Relaxed structures from a DFT study of the reaction O-H* + ZrCl4 → O-ZrCl3* + HCl (first ligand exchange) on hydroxylated monoclinic HfO2(001), with 7.6 bridging OH per nm²

They can include metastable forms, forms that only their symmetry keeps from distorting, and reference structures, such as a clean host or a free molecule. Many lattices were held, and may come from another functional. Learned potentials proposed many of the starting structures, and made any amorphous part.

A slab (4 Cl, 16 H, 32 Hf, 72 O and 1 Zr atoms), relaxed in r2SCAN+rVV10 with the first 36 atoms held:
125
Lattice="10.179 0 0 0 10.3684 0 0 0 27.5" pbc="T T F"
H 3.292 1.962 6
H 8.381 1.962 6.001
H 3.289 7.146 6
H 8.379 7.145 6
O 3.831 1.323 6.473
O 8.92 1.323 6.473
O 3.829 6.508 6.472
O 8.919 6.507 6.472
H 0.565 0.193 6.641
H 5.654 0.192 6.641
H 0.564 5.377 6.64
H 5.653 5.374 6.643
O 4.339 3.886 6.775
O 9.429 3.885 6.775
O 4.34 9.069 6.774
O 9.429 9.069 6.774
O 1.188 0.791 7.1
O 6.277 0.791 7.099
O 1.187 5.975 7.099
O 6.276 5.973 7.1
Hf 2.993 4.966 7.691
Hf 8.083 4.966 7.691
Hf 2.994 10.15 7.691
Hf 8.083 10.15 7.691
Hf 5.069 2.405 7.925
Hf 10.159 2.406 7.924
Hf 5.069 7.59 7.924
Hf 10.158 7.59 7.924
O 1.733 3.438 8.218
O 6.823 3.437 8.218
O 1.733 8.621 8.218
O 6.823 8.621 8.218
O 3.591 1.225 9.029
O 8.681 1.225 9.029
O 3.591 6.409 9.028
O 8.681 6.409 9.028
O 4.033 3.887 9.303
O 9.123 3.888 9.304
O 4.035 9.071 9.309
O 9.121 9.071 9.31
O 0.812 1.643 9.826
O 5.901 1.647 9.835
O 0.815 6.826 9.829
O 5.9 6.834 9.828
Hf 2.461 2.772 10.191
Hf 7.555 2.774 10.197
Hf 2.465 7.953 10.195
Hf 7.549 7.96 10.2
Hf 9.784 0.219 10.65
Hf 4.698 5.401 10.647
Hf 4.706 0.212 10.656
Hf 9.78 5.404 10.652
O 1.284 4.253 10.945
O 6.39 4.265 10.93
O 1.298 9.445 10.931
O 6.396 9.449 10.95
O 3.129 1.328 11.593
O 8.217 1.327 11.602
O 3.125 6.508 11.596
O 8.213 6.517 11.596
O 3.607 3.846 11.849
O 8.708 3.835 11.859
O 3.621 9.019 11.871
O 8.715 9.029 11.879
O 0.368 0.904 12.513
O 5.442 0.891 12.538
O 0.347 6.089 12.527
O 5.452 6.085 12.514
Hf 2.044 4.96 12.799
Hf 7.151 4.954 12.804
Hf 2.048 10.116 12.795
Hf 7.157 10.138 12.84
Hf 4.264 2.401 13.235
Hf 9.358 2.381 13.267
Hf 4.3 7.571 13.27
Hf 9.365 7.598 13.278
O 0.843 3.519 13.64
O 5.925 3.516 13.588
O 0.889 8.656 13.602
O 5.959 8.683 13.614
O 2.678 1.264 14.166
O 7.793 1.31 14.179
O 2.703 6.459 14.168
O 7.806 6.473 14.167
O 3.155 3.944 14.402
O 8.244 3.962 14.403
O 3.185 9.108 14.445
O 8.265 9.164 14.459
O 10.096 1.717 15.221
O 4.928 1.783 15.199
O 5.002 6.924 15.231
O 10.093 6.909 15.257
Hf 1.651 2.783 15.489
Hf 6.711 2.784 15.506
Hf 1.667 7.865 15.528
Hf 6.791 7.918 15.536
Hf 3.819 0.188 15.707
H 1.001 0.035 15.765
Hf 3.771 5.366 15.778
Hf 8.827 5.366 15.795
Hf 8.744 0.276 15.922
O 0.555 9.644 16.178
O 0.488 4.388 16.32
O 5.589 4.43 16.314
O 5.546 9.549 16.287
O 7.156 1.211 16.633
O 2.337 1.146 16.709
H 6.228 5.078 16.706
O 7.429 6.396 16.697
O 2.457 6.469 16.721
H 6.161 10.245 16.668
H 1.106 4.983 16.792
O 2.954 3.724 16.867
O 8.054 3.731 16.894
O 8.038 8.958 16.934
O 2.886 9.066 17.025
H 8.456 3.2 17.593
H 3.425 8.486 17.586
H 8.428 8.573 17.732
H 2.897 3.461 17.803
Cl 9.52 1.098 18.282
Zr 1.677 0.032 18.37
Cl 0.408 8.34 18.898
Cl 2.056 2.161 19.555
Cl 3.492 9.632 19.768

A slab (4 Cl, 16 H, 32 Hf, 72 O and 1 Zr atoms), relaxed in r2SCAN+rVV10 with the first 36 atoms held:
125
Lattice="10.179 0 0 0 10.3684 0 0 0 27.5" pbc="T T F"
H 3.292 1.962 6
H 8.381 1.962 6.001
H 3.289 7.146 6
H 8.379 7.145 6
O 3.831 1.323 6.473
O 8.92 1.323 6.473
O 3.829 6.508 6.472
O 8.919 6.507 6.472
H 0.565 0.193 6.641
H 5.654 0.192 6.641
H 0.564 5.377 6.64
H 5.653 5.374 6.643
O 4.339 3.886 6.775
O 9.429 3.885 6.775
O 4.34 9.069 6.774
O 9.429 9.069 6.774
O 1.188 0.791 7.1
O 6.277 0.791 7.099
O 1.187 5.975 7.099
O 6.276 5.973 7.1
Hf 2.993 4.966 7.691
Hf 8.083 4.966 7.691
Hf 2.994 10.15 7.691
Hf 8.083 10.15 7.691
Hf 5.069 2.405 7.925
Hf 10.159 2.406 7.924
Hf 5.069 7.59 7.924
Hf 10.158 7.59 7.924
O 1.733 3.438 8.218
O 6.823 3.437 8.218
O 1.733 8.621 8.218
O 6.823 8.621 8.218
O 3.591 1.225 9.029
O 8.681 1.225 9.029
O 3.591 6.409 9.028
O 8.681 6.409 9.028
O 4.03 3.884 9.307
O 9.125 3.888 9.304
O 4.037 9.073 9.304
O 9.121 9.071 9.309
O 0.81 1.647 9.829
O 5.902 1.648 9.833
O 0.815 6.827 9.828
O 5.899 6.833 9.828
Hf 2.459 2.773 10.197
Hf 7.557 2.773 10.196
Hf 2.467 7.954 10.191
Hf 7.548 7.96 10.198
Hf 4.698 5.397 10.645
Hf 4.705 0.216 10.655
Hf 9.782 0.219 10.651
Hf 9.786 5.403 10.652
O 6.391 4.26 10.929
O 1.298 9.451 10.922
O 6.393 9.454 10.943
O 1.29 4.254 10.951
O 3.125 1.33 11.604
O 8.215 1.331 11.608
O 3.128 6.505 11.588
O 8.217 6.516 11.594
O 3.608 3.842 11.87
O 8.714 3.834 11.86
O 3.622 9.021 11.851
O 8.709 9.034 11.875
O 0.365 0.905 12.516
O 5.434 0.894 12.543
O 0.352 6.086 12.526
O 5.457 6.079 12.501
Hf 7.149 4.948 12.801
Hf 2.052 4.959 12.813
Hf 2.056 10.123 12.784
Hf 7.15 10.138 12.835
Hf 4.31 7.571 13.243
Hf 4.258 2.395 13.267
Hf 9.362 2.385 13.27
Hf 9.359 7.592 13.268
O 0.856 3.507 13.646
O 5.92 3.51 13.595
O 0.887 8.662 13.577
O 5.972 8.674 13.593
O 2.725 6.474 14.15
O 2.658 1.261 14.199
O 7.786 1.307 14.191
O 7.793 6.47 14.157
O 3.161 3.966 14.45
O 8.242 3.952 14.398
O 3.196 9.118 14.411
O 8.255 9.167 14.463
O 10.096 1.708 15.231
O 4.92 1.771 15.225
O 4.999 6.932 15.192
O 10.083 6.921 15.214
Hf 1.653 2.791 15.517
Hf 6.698 2.791 15.509
Hf 1.684 7.858 15.476
Hf 6.783 7.917 15.54
H 0.885 0.015 15.61
Hf 3.782 0.157 15.738
Hf 3.78 5.408 15.827
Hf 8.842 5.37 15.774
Hf 8.708 0.288 15.904
O 0.506 9.637 16.115
O 5.559 9.583 16.245
O 0.49 4.392 16.317
O 5.607 4.428 16.311
H 1.129 5.081 16.648
O 2.262 6.362 16.637
H 6.161 10.274 16.647
O 7.183 1.246 16.678
H 6.232 5.057 16.743
O 7.484 6.426 16.694
O 2.32 1.174 16.776
O 2.987 3.724 16.897
O 8.054 3.751 16.894
O 2.88 9.013 16.993
O 8.005 9.001 16.964
H 8.468 3.209 17.574
H 8.442 8.511 17.674
H 3.004 3.525 17.837
H 3.835 7.879 17.778
Zr 1.605 10.102 18.119
Cl 9.713 1.161 18.324
Cl 4.661 6.951 18.288
Cl 0.382 8.091 18.765
Cl 2.951 0.342 19.963

A slab (4 Cl, 16 H, 32 Hf, 72 O and 1 Zr atoms), relaxed in r2SCAN+rVV10 with the first 36 atoms held:
125
Lattice="10.179 0 0 0 10.3684 0 0 0 27.5" pbc="T T F"
H 3.292 1.962 6
H 8.381 1.962 6.001
H 3.289 7.146 6
H 8.379 7.145 6
O 3.831 1.323 6.473
O 8.92 1.323 6.473
O 3.829 6.508 6.472
O 8.919 6.507 6.472
H 0.565 0.193 6.641
H 5.654 0.192 6.641
H 0.564 5.377 6.64
H 5.653 5.374 6.643
O 4.339 3.886 6.775
O 9.429 3.885 6.775
O 4.34 9.069 6.774
O 9.429 9.069 6.774
O 1.188 0.791 7.1
O 6.277 0.791 7.099
O 1.187 5.975 7.099
O 6.276 5.973 7.1
Hf 2.993 4.966 7.691
Hf 8.083 4.966 7.691
Hf 2.994 10.15 7.691
Hf 8.083 10.15 7.691
Hf 5.069 2.405 7.925
Hf 10.159 2.406 7.924
Hf 5.069 7.59 7.924
Hf 10.158 7.59 7.924
O 1.733 3.438 8.218
O 6.823 3.437 8.218
O 1.733 8.621 8.218
O 6.823 8.621 8.218
O 3.591 1.225 9.029
O 8.681 1.225 9.029
O 3.591 6.409 9.028
O 8.681 6.409 9.028
O 4.031 3.887 9.317
O 9.124 3.885 9.314
O 4.033 9.07 9.3
O 9.124 9.071 9.301
O 0.817 1.64 9.821
O 5.901 1.65 9.828
O 0.819 6.817 9.822
O 5.898 6.833 9.836
Hf 2.459 2.772 10.201
Hf 7.549 2.776 10.202
Hf 2.463 7.954 10.19
Hf 7.554 7.956 10.19
Hf 4.696 0.216 10.643
Hf 9.779 0.223 10.646
Hf 4.704 5.398 10.66
Hf 9.794 5.398 10.656
O 6.4 4.272 10.941
O 1.281 9.436 10.937
O 6.384 9.446 10.928
O 1.294 4.244 10.969
O 3.127 1.329 11.592
O 8.214 1.333 11.593
O 3.128 6.511 11.601
O 8.221 6.508 11.594
O 3.607 9.026 11.842
O 8.7 9.026 11.849
O 3.619 3.845 11.896
O 8.719 3.845 11.891
O 0.366 0.932 12.507
O 5.443 0.894 12.511
O 0.377 6.097 12.513
O 5.446 6.07 12.539
Hf 2.06 4.947 12.84
Hf 7.152 4.941 12.838
Hf 2.045 10.141 12.788
Hf 7.142 10.137 12.796
Hf 4.264 7.58 13.24
Hf 9.339 7.563 13.241
Hf 4.297 2.39 13.271
Hf 9.381 2.41 13.282
O 5.997 3.448 13.575
O 0.815 8.714 13.619
O 5.919 8.705 13.6
O 0.872 3.523 13.674
O 2.706 1.275 14.156
O 7.828 1.279 14.153
O 2.695 6.468 14.184
O 7.775 6.477 14.159
O 3.133 9.13 14.376
O 8.234 9.134 14.398
O 3.204 3.942 14.508
O 8.287 3.958 14.493
O 5.016 1.701 15.212
O 10.122 1.688 15.243
O 10.045 6.913 15.181
O 4.928 6.975 15.214
Hf 1.7 2.69 15.521
Hf 6.792 2.707 15.506
Hf 1.61 7.94 15.456
Hf 6.717 7.953 15.508
Hf 3.772 0.155 15.756
Hf 8.838 0.166 15.781
Hf 3.795 5.436 15.836
Hf 8.778 5.468 15.884
O 5.551 4.315 16.18
O 0.49 9.548 16.333
O 5.573 9.584 16.342
O 0.379 4.171 16.488
H 6.136 4.99 16.613
O 2.088 6.299 16.641
O 7.215 6.381 16.622
O 7.431 1.189 16.678
O 2.477 1.267 16.712
H 6.221 10.236 16.713
H 1.111 10.117 16.829
O 2.951 8.862 16.858
O 8.046 8.919 16.904
H 9.956 3.579 16.986
O 8.011 3.764 16.972
O 2.85 3.838 17.079
H 3.397 3.188 17.541
H 3.366 8.364 17.574
H 8.485 8.364 17.559
H 7.783 3.762 17.907
Cl 9.589 6.341 18.279
Zr 1.672 5.237 18.361
Cl 4.304 5.988 18.357
Cl 0.886 3.153 19.32
Cl 1.846 6.346 20.446

A slab (4 Cl, 16 H, 32 Hf, 72 O and 1 Zr atoms), relaxed in r2SCAN+rVV10 with the first 36 atoms held:
125
Lattice="10.179 0 0 0 10.3684 0 0 0 27.5" pbc="T T F"
H 3.292 1.962 6
H 8.381 1.962 6.001
H 3.289 7.146 6
H 8.379 7.145 6
O 3.831 1.323 6.473
O 8.92 1.323 6.473
O 3.829 6.508 6.472
O 8.919 6.507 6.472
H 0.565 0.193 6.641
H 5.654 0.192 6.641
H 0.564 5.377 6.64
H 5.653 5.374 6.643
O 4.339 3.886 6.775
O 9.429 3.885 6.775
O 4.34 9.069 6.774
O 9.429 9.069 6.774
O 1.188 0.791 7.1
O 6.277 0.791 7.099
O 1.187 5.975 7.099
O 6.276 5.973 7.1
Hf 2.993 4.966 7.691
Hf 8.083 4.966 7.691
Hf 2.994 10.15 7.691
Hf 8.083 10.15 7.691
Hf 5.069 2.405 7.925
Hf 10.159 2.406 7.924
Hf 5.069 7.59 7.924
Hf 10.158 7.59 7.924
O 1.733 3.438 8.218
O 6.823 3.437 8.218
O 1.733 8.621 8.218
O 6.823 8.621 8.218
O 3.591 1.225 9.029
O 8.681 1.225 9.029
O 3.591 6.409 9.028
O 8.681 6.409 9.028
O 4.033 3.886 9.302
O 9.125 3.886 9.3
O 4.038 9.074 9.305
O 9.123 9.072 9.314
O 0.807 1.65 9.837
O 5.896 1.658 9.838
O 0.812 6.835 9.827
O 5.897 6.841 9.839
Hf 2.465 2.769 10.192
Hf 7.557 2.771 10.193
Hf 2.464 7.961 10.193
Hf 7.548 7.965 10.202
Hf 4.693 5.397 10.645
Hf 9.788 5.401 10.642
Hf 4.706 0.215 10.652
Hf 9.79 0.215 10.661
O 1.3 4.265 10.924
O 6.391 4.265 10.924
O 1.311 9.461 10.927
O 6.416 9.483 10.924
O 3.134 1.326 11.598
O 8.212 1.33 11.615
O 3.128 6.516 11.589
O 8.215 6.515 11.594
O 8.707 3.837 11.849
O 3.613 3.833 11.854
O 3.634 9.024 11.858
O 8.714 9.032 11.893
O 0.355 0.888 12.538
O 5.429 6.048 12.521
O 0.353 6.076 12.511
O 5.444 0.877 12.553
Hf 2.049 4.943 12.798
Hf 7.148 4.96 12.785
Hf 2.067 10.128 12.815
Hf 7.15 10.13 12.835
Hf 4.295 7.582 13.242
Hf 4.253 2.385 13.259
Hf 9.36 2.393 13.257
Hf 9.385 7.575 13.264
O 6.054 8.563 13.496
O 0.843 3.502 13.594
O 5.937 3.507 13.603
O 0.897 8.644 13.558
O 2.73 6.456 14.145
O 2.693 1.282 14.166
O 7.78 1.277 14.221
O 7.8 6.453 14.164
O 3.15 3.949 14.407
O 8.246 3.954 14.398
O 3.196 9.139 14.422
O 8.307 9.132 14.526
O 4.942 1.813 15.246
O 10.042 1.773 15.224
O 5.015 6.913 15.229
O 10.11 6.907 15.198
Hf 1.647 2.773 15.535
Hf 6.704 2.81 15.457
Hf 1.712 7.896 15.473
Hf 6.759 7.911 15.483
Hf 8.898 0.246 15.84
Hf 3.7 0.251 15.836
Hf 3.735 5.377 15.776
Hf 8.859 5.391 15.764
O 5.591 9.599 15.933
O 0.466 9.501 16.184
H 6.163 10.341 16.224
O 0.493 4.427 16.307
O 5.576 4.426 16.323
O 7.231 1.19 16.712
O 2.22 1.255 16.669
H 1.132 5.078 16.692
O 2.333 6.399 16.678
O 7.581 6.544 16.728
H 1.05 10.117 16.683
H 6.205 5.041 16.75
O 2.957 3.789 16.939
O 8.03 3.751 16.851
O 2.944 8.948 16.882
O 7.824 9.181 17.194
H 3.423 3.182 17.523
H 8.285 8.464 17.656
H 7.982 3.599 17.806
H 2.952 8.763 17.824
Cl 4.689 0.734 18.406
Cl 9.662 0.917 18.368
Zr 7.187 0.544 18.668
Cl 7.171 2.612 19.859
Cl 7.2 9.146 20.25

A slab (4 Cl, 16 H, 32 Hf, 72 O and 1 Zr atoms), relaxed in r2SCAN+rVV10 with the first 36 atoms held:
125
Lattice="10.179 0 0 0 10.3684 0 0 0 27.5" pbc="T T F"
H 3.292 1.962 6
H 8.381 1.962 6.001
H 3.289 7.146 6
H 8.379 7.145 6
O 3.831 1.323 6.473
O 8.92 1.323 6.473
O 3.829 6.508 6.472
O 8.919 6.507 6.472
H 0.565 0.193 6.641
H 5.654 0.192 6.641
H 0.564 5.377 6.64
H 5.653 5.374 6.643
O 4.339 3.886 6.775
O 9.429 3.885 6.775
O 4.34 9.069 6.774
O 9.429 9.069 6.774
O 1.188 0.791 7.1
O 6.277 0.791 7.099
O 1.187 5.975 7.099
O 6.276 5.973 7.1
Hf 2.993 4.966 7.691
Hf 8.083 4.966 7.691
Hf 2.994 10.15 7.691
Hf 8.083 10.15 7.691
Hf 5.069 2.405 7.925
Hf 10.159 2.406 7.924
Hf 5.069 7.59 7.924
Hf 10.158 7.59 7.924
O 1.733 3.438 8.218
O 6.823 3.437 8.218
O 1.733 8.621 8.218
O 6.823 8.621 8.218
O 3.591 1.225 9.029
O 8.681 1.225 9.029
O 3.591 6.409 9.028
O 8.681 6.409 9.028
O 4.033 3.887 9.303
O 9.123 3.886 9.3
O 4.035 9.071 9.309
O 9.122 9.071 9.316
O 0.811 1.645 9.834
O 5.903 1.644 9.829
O 0.814 6.83 9.823
O 5.901 6.831 9.83
Hf 2.465 2.771 10.193
Hf 7.554 2.771 10.191
Hf 2.461 7.96 10.196
Hf 7.55 7.957 10.201
Hf 4.688 5.403 10.648
Hf 9.786 5.403 10.644
Hf 4.707 0.214 10.654
Hf 9.792 0.215 10.659
O 1.292 4.258 10.932
O 6.376 4.256 10.934
O 1.303 9.449 10.943
O 6.4 9.451 10.946
O 3.133 1.323 11.598
O 8.216 1.328 11.604
O 3.125 6.517 11.591
O 8.213 6.511 11.594
O 8.7 3.841 11.844
O 3.609 3.836 11.854
O 3.629 9.027 11.872
O 8.714 9.027 11.896
O 0.358 0.898 12.535
O 5.459 0.893 12.529
O 0.361 6.093 12.505
O 5.438 6.085 12.519
Hf 2.051 4.95 12.8
Hf 7.135 4.958 12.787
Hf 2.06 10.128 12.83
Hf 7.158 10.127 12.834
Hf 9.355 2.398 13.246
Hf 4.25 2.372 13.252
Hf 4.288 7.596 13.262
Hf 9.387 7.576 13.278
O 0.82 3.536 13.614
O 5.914 3.516 13.615
O 6.005 8.64 13.594
O 0.883 8.663 13.599
O 2.677 1.291 14.169
O 7.786 1.28 14.197
O 2.735 6.459 14.153
O 7.795 6.461 14.162
O 3.15 3.947 14.404
O 8.224 3.949 14.38
O 3.185 9.147 14.446
O 8.298 9.134 14.524
O 4.953 1.74 15.199
O 10.03 1.788 15.22
O 5.015 6.907 15.244
O 10.122 6.871 15.208
Hf 1.641 2.781 15.527
Hf 6.702 2.772 15.457
Hf 1.72 7.892 15.506
Hf 6.768 7.863 15.51
Hf 8.92 0.25 15.848
Hf 8.871 5.342 15.758
Hf 3.756 5.362 15.779
H 6.122 0.021 15.924
Hf 3.651 0.263 15.883
O 0.464 9.466 16.239
O 5.595 9.596 16.176
O 5.598 4.395 16.316
O 0.485 4.398 16.375
O 7.207 1.118 16.656
O 2.156 1.255 16.66
O 2.381 6.407 16.693
O 7.578 6.451 16.711
H 1.127 5.032 16.774
H 6.214 4.966 16.817
O 8.04 3.683 16.869
O 2.965 3.778 16.927
H 1.003 10.005 16.855
O 2.912 8.979 16.962
O 7.928 9.001 17.09
H 3.424 3.193 17.54
H 8.496 3.156 17.538
H 8.465 8.319 17.518
H 3.375 8.487 17.65
Cl 4.591 1.193 18.295
Cl 9.357 0.809 18.387
Zr 6.742 10.325 18.37
Cl 5.646 8.212 18.907
Cl 6.962 0.577 20.628

A slab (4 Cl, 16 H, 32 Hf, 72 O and 1 Zr atoms), relaxed in r2SCAN+rVV10 with the first 36 atoms held:
125
Lattice="10.179 0 0 0 10.3684 0 0 0 27.5" pbc="T T F"
H 3.292 1.962 6
H 8.381 1.962 6.001
H 3.289 7.146 6
H 8.379 7.145 6
O 3.831 1.323 6.473
O 8.92 1.324 6.473
O 3.829 6.508 6.472
O 8.919 6.507 6.472
H 0.565 0.193 6.641
H 5.654 0.192 6.641
H 0.564 5.377 6.64
H 5.653 5.374 6.643
O 4.339 3.886 6.775
O 9.429 3.885 6.775
O 4.34 9.07 6.774
O 9.429 9.07 6.774
O 1.188 0.791 7.1
O 6.277 0.791 7.099
O 1.187 5.975 7.099
O 6.276 5.973 7.1
Hf 2.993 4.966 7.691
Hf 8.083 4.966 7.691
Hf 2.994 10.15 7.691
Hf 8.083 10.15 7.691
Hf 5.069 2.406 7.925
Hf 10.158 2.406 7.924
Hf 5.069 7.59 7.924
Hf 10.158 7.59 7.924
O 1.733 3.438 8.218
O 6.823 3.437 8.218
O 1.733 8.621 8.218
O 6.823 8.621 8.218
O 3.591 1.225 9.029
O 8.681 1.225 9.029
O 3.592 6.409 9.028
O 8.681 6.409 9.028
O 4.031 3.887 9.317
O 9.124 3.885 9.314
O 4.033 9.07 9.3
O 9.124 9.072 9.301
O 0.817 1.64 9.82
O 5.901 1.651 9.827
O 0.819 6.817 9.822
O 5.898 6.833 9.836
Hf 2.459 2.772 10.201
Hf 7.549 2.776 10.202
Hf 2.463 7.955 10.19
Hf 7.554 7.956 10.191
Hf 4.696 0.217 10.643
Hf 9.779 0.224 10.646
Hf 4.704 5.398 10.66
Hf 9.794 5.398 10.656
O 6.4 4.272 10.941
O 1.281 9.436 10.937
O 6.385 9.446 10.927
O 1.294 4.244 10.97
O 3.127 1.329 11.592
O 8.215 1.333 11.592
O 3.128 6.512 11.601
O 8.222 6.509 11.594
O 3.608 9.027 11.842
O 8.701 9.026 11.849
O 3.619 3.845 11.896
O 8.719 3.845 11.892
O 0.367 0.933 12.506
O 5.443 0.895 12.51
O 0.377 6.097 12.512
O 5.446 6.071 12.539
Hf 2.06 4.948 12.841
Hf 7.152 4.941 12.838
Hf 2.045 10.142 12.789
Hf 7.143 10.138 12.796
Hf 4.265 7.58 13.24
Hf 9.339 7.563 13.241
Hf 4.298 2.391 13.271
Hf 9.382 2.411 13.283
O 5.999 3.448 13.575
O 0.815 8.715 13.62
O 5.919 8.705 13.599
O 0.872 3.525 13.676
O 2.706 1.276 14.156
O 7.828 1.279 14.153
O 2.696 6.469 14.184
O 7.775 6.477 14.159
O 3.134 9.131 14.377
O 8.235 9.134 14.398
O 3.204 3.942 14.508
O 8.287 3.958 14.495
O 5.016 1.702 15.212
O 10.123 1.687 15.243
O 10.046 6.912 15.181
O 4.929 6.976 15.213
Hf 1.7 2.691 15.522
Hf 6.792 2.707 15.506
Hf 1.611 7.941 15.456
Hf 6.718 7.954 15.508
Hf 3.772 0.156 15.756
Hf 8.838 0.166 15.781
Hf 3.795 5.437 15.836
Hf 8.779 5.468 15.886
O 5.552 4.317 16.178
O 0.49 9.549 16.334
O 5.574 9.586 16.341
O 0.379 4.167 16.495
H 6.137 4.992 16.611
O 2.088 6.299 16.641
O 7.215 6.381 16.622
O 7.432 1.189 16.678
O 2.477 1.267 16.712
H 6.222 10.237 16.712
H 1.111 10.118 16.83
O 2.952 8.863 16.858
O 8.047 8.918 16.903
H 9.954 3.577 16.991
O 8.01 3.764 16.973
O 2.853 3.84 17.078
H 3.399 3.192 17.543
H 3.364 8.368 17.578
H 8.484 8.365 17.561
H 7.777 3.768 17.908
Cl 9.587 6.334 18.284
Zr 1.676 5.241 18.363
Cl 4.307 5.992 18.356
Cl 0.915 3.156 19.335
Cl 1.848 6.371 20.438

A slab (4 Cl, 16 H, 32 Hf, 72 O and 1 Zr atoms), relaxed in r2SCAN+rVV10 with the first 36 atoms held:
125
Lattice="10.179 0 0 0 10.3684 0 0 0 27.5" pbc="T T F"
H 3.292 1.962 6
H 8.381 1.962 6.001
H 3.289 7.146 6
H 8.379 7.145 6
O 3.831 1.323 6.473
O 8.92 1.323 6.473
O 3.829 6.508 6.472
O 8.919 6.507 6.472
H 0.565 0.193 6.641
H 5.654 0.192 6.641
H 0.564 5.377 6.64
H 5.653 5.374 6.643
O 4.339 3.886 6.775
O 9.429 3.885 6.775
O 4.34 9.069 6.774
O 9.429 9.069 6.774
O 1.188 0.791 7.1
O 6.277 0.791 7.099
O 1.187 5.975 7.099
O 6.276 5.973 7.1
Hf 2.993 4.966 7.691
Hf 8.083 4.966 7.691
Hf 2.994 10.15 7.691
Hf 8.083 10.15 7.691
Hf 5.069 2.405 7.925
Hf 10.159 2.406 7.924
Hf 5.069 7.59 7.924
Hf 10.158 7.59 7.924
O 1.733 3.438 8.218
O 6.823 3.437 8.218
O 1.733 8.621 8.218
O 6.823 8.621 8.218
O 3.591 1.225 9.029
O 8.681 1.225 9.029
O 3.591 6.409 9.028
O 8.681 6.409 9.028
O 4.034 3.885 9.314
O 9.12 3.887 9.318
O 4.035 9.071 9.301
O 9.122 9.07 9.3
O 5.906 1.641 9.82
O 0.812 1.65 9.827
O 0.809 6.832 9.835
O 5.908 6.817 9.822
Hf 2.459 2.776 10.202
Hf 7.548 2.772 10.201
Hf 2.464 7.956 10.191
Hf 7.552 7.955 10.19
Hf 4.689 0.224 10.646
Hf 9.785 0.217 10.643
Hf 4.705 5.399 10.656
Hf 9.793 5.399 10.66
O 1.31 4.272 10.942
O 1.295 9.446 10.928
O 6.37 9.437 10.937
O 6.383 4.245 10.97
O 3.124 1.333 11.592
O 8.216 1.33 11.592
O 3.132 6.509 11.594
O 8.217 6.512 11.601
O 3.611 9.027 11.849
O 8.696 9.027 11.842
O 3.629 3.845 11.892
O 8.708 3.845 11.897
O 0.354 0.896 12.51
O 5.456 0.934 12.506
O 0.356 6.071 12.539
O 5.467 6.098 12.512
Hf 2.062 4.942 12.839
Hf 7.149 4.948 12.841
Hf 2.053 10.138 12.797
Hf 7.134 10.143 12.788
Hf 4.249 7.563 13.242
Hf 9.354 7.581 13.24
Hf 4.292 2.411 13.283
Hf 9.387 2.391 13.271
O 0.908 3.449 13.576
O 0.829 8.706 13.6
O 5.905 8.715 13.62
O 5.962 3.525 13.674
O 2.738 1.28 14.154
O 7.795 1.277 14.155
O 2.685 6.478 14.16
O 7.784 6.47 14.184
O 3.144 9.135 14.399
O 8.223 9.132 14.377
O 8.293 3.943 14.509
O 3.197 3.959 14.495
O 5.033 1.688 15.243
O 10.105 1.702 15.213
O 4.956 6.912 15.18
O 10.018 6.976 15.213
Hf 1.702 2.708 15.506
Hf 6.789 2.691 15.522
Hf 6.699 7.941 15.456
Hf 1.627 7.955 15.509
Hf 3.748 0.167 15.781
Hf 8.861 0.156 15.757
Hf 8.884 5.438 15.837
Hf 3.688 5.469 15.886
O 0.461 4.318 16.178
O 5.579 9.549 16.333
O 0.482 9.585 16.343
O 5.468 4.171 16.492
H 1.046 4.992 16.612
O 7.176 6.299 16.641
O 2.124 6.382 16.622
O 2.341 1.189 16.678
O 7.564 1.267 16.711
H 1.129 10.237 16.715
H 6.199 10.117 16.833
O 2.956 8.919 16.903
O 8.039 8.864 16.86
H 4.867 3.579 16.991
O 2.919 3.765 16.973
O 7.94 3.84 17.08
H 8.488 3.192 17.544
H 3.392 8.367 17.563
H 8.456 8.365 17.574
H 2.687 3.767 17.908
Cl 4.498 6.34 18.28
Zr 6.762 5.24 18.362
Cl 9.395 5.992 18.357
Cl 5.983 3.156 19.329
Cl 6.935 6.356 20.445
